Relaxed structures: P63/mmc CuS(0001) on P-3m1 ZrSe2(0001)

1 cell of CuS(0001) on 1 of ZrSe2(0001), with [2-1-10] along [11-20]; the film is strained by +1.1% and +1.1% in the plane and −0.4% along its normal. The learned potential PET-MAD placed the film on the substrate, for up to three pairs of terminations. DFT then relaxed up to 6 Å on each side of the interface, with the rest of the substrate held and the rest of the film rigid, and the same atoms of each slab alone.

The interface (6 Cu, 6 S, 8 Se and 4 Zr atoms), relaxed in r2SCAN+rVV10:
24
Lattice="3.7959 0 0 -1.898 3.2873 0 0 0 51.2" pbc="T T F"
Se 1.899 1.095 6.696
Zr 1.893 3.279 8.258
Se -0.002 2.193 9.816
Se 1.898 1.096 12.834
Zr 0 0 14.402
Se 0 2.192 15.969
Se 1.898 1.096 19.027
Zr 0 0 20.594
Se 0 2.192 22.162
Se 1.886 1.092 25.157
Zr 3.773 0.003 26.701
Se -0.024 2.194 28.307
Cu -0.031 2.193 30.76
S 1.873 1.095 31.317
S 1.87 1.093 33.432
Cu 1.873 3.282 34.111
S 3.757 0.019 36.425
Cu -0.039 2.211 36.425
Cu 3.757 0.019 38.745
S 1.859 1.115 39.424
S 1.861 1.111 41.524
Cu -0.035 2.208 42.248
Cu 3.752 0.014 44.524
S -0.044 2.205 44.521

The slab of P-3m1 ZrSe2(0001) alone (8 Se and 4 Zr atoms), relaxed in r2SCAN+rVV10:
12
Lattice="3.7959 0 0 -1.898 3.2873 0 0 0 35.84" pbc="T T F"
Se 1.899 1.095 7.123
Zr 1.893 3.279 8.685
Se -0.002 2.193 10.242
Se 1.898 1.096 13.261
Zr 0 0 14.829
Se 0 2.192 16.396
Se 1.898 1.096 19.454
Zr 0 0 21.021
Se 0 2.192 22.589
Se 1.9 1.1 25.598
Zr 1.897 3.281 27.158
Se 0 2.198 28.717

The strained slab of P63/mmc CuS(0001) alone (6 Cu and 6 S atoms), relaxed in r2SCAN+rVV10:
12
Lattice="3.7959 0 0 -1.898 3.2873 0 0 0 26.88" pbc="T T F"
Cu -0.043 2.176 6.704
S 1.861 1.077 6.888
S 1.839 1.085 9.061
Cu 1.839 3.274 9.767
S 3.768 0.015 12.058
Cu -0.028 2.207 12.058
Cu 3.768 0.015 14.377
S 1.87 1.111 15.057
S 1.872 1.107 17.157
Cu -0.024 2.204 17.881
Cu 3.763 0.01 20.157
S -0.033 2.201 20.154

The interface (6 Cu, 6 S, 8 Se and 4 Zr atoms), relaxed in r2SCAN+rVV10:
24
Lattice="3.7959 0 0 -1.898 3.2873 0 0 0 51.2" pbc="T T F"
Se 1.899 1.095 6.602
Zr 1.893 3.279 8.165
Se -0.002 2.193 9.722
Se 1.898 1.096 12.741
Zr 0 0 14.308
Se 0 2.192 15.876
Se 1.898 1.096 18.933
Zr 0 0 20.501
Se 0 2.192 22.068
Se 1.915 1.083 25.063
Zr -1.883 3.276 26.621
Se 0.016 2.18 28.194
Cu 0.024 2.175 30.804
S 1.923 1.078 31.217
Cu 1.933 1.072 33.461
S -1.855 3.259 34.173
S -1.861 3.262 36.275
Cu 0.037 2.167 36.955
Cu 1.935 1.071 39.274
S 0.037 2.166 39.274
Cu 0.024 2.146 41.579
S 1.923 3.243 42.25
S -1.86 3.234 44.435
Cu 1.934 1.042 44.606

The strained slab of P63/mmc CuS(0001) alone (6 Cu and 6 S atoms), relaxed in r2SCAN+rVV10:
12
Lattice="3.7959 0 0 -1.898 3.2873 0 0 0 26.88" pbc="T T F"
S 1.925 1.073 6.702
Cu 0.027 2.169 6.734
Cu 1.935 1.069 8.974
S -1.853 3.256 9.727
S -1.86 3.262 11.823
Cu 0.038 2.166 12.503
Cu 1.936 1.07 14.822
S 0.038 2.166 14.822
Cu 0.025 2.145 17.127
S -1.872 3.243 17.798
S -1.859 3.233 19.983
Cu 1.935 1.041 20.154
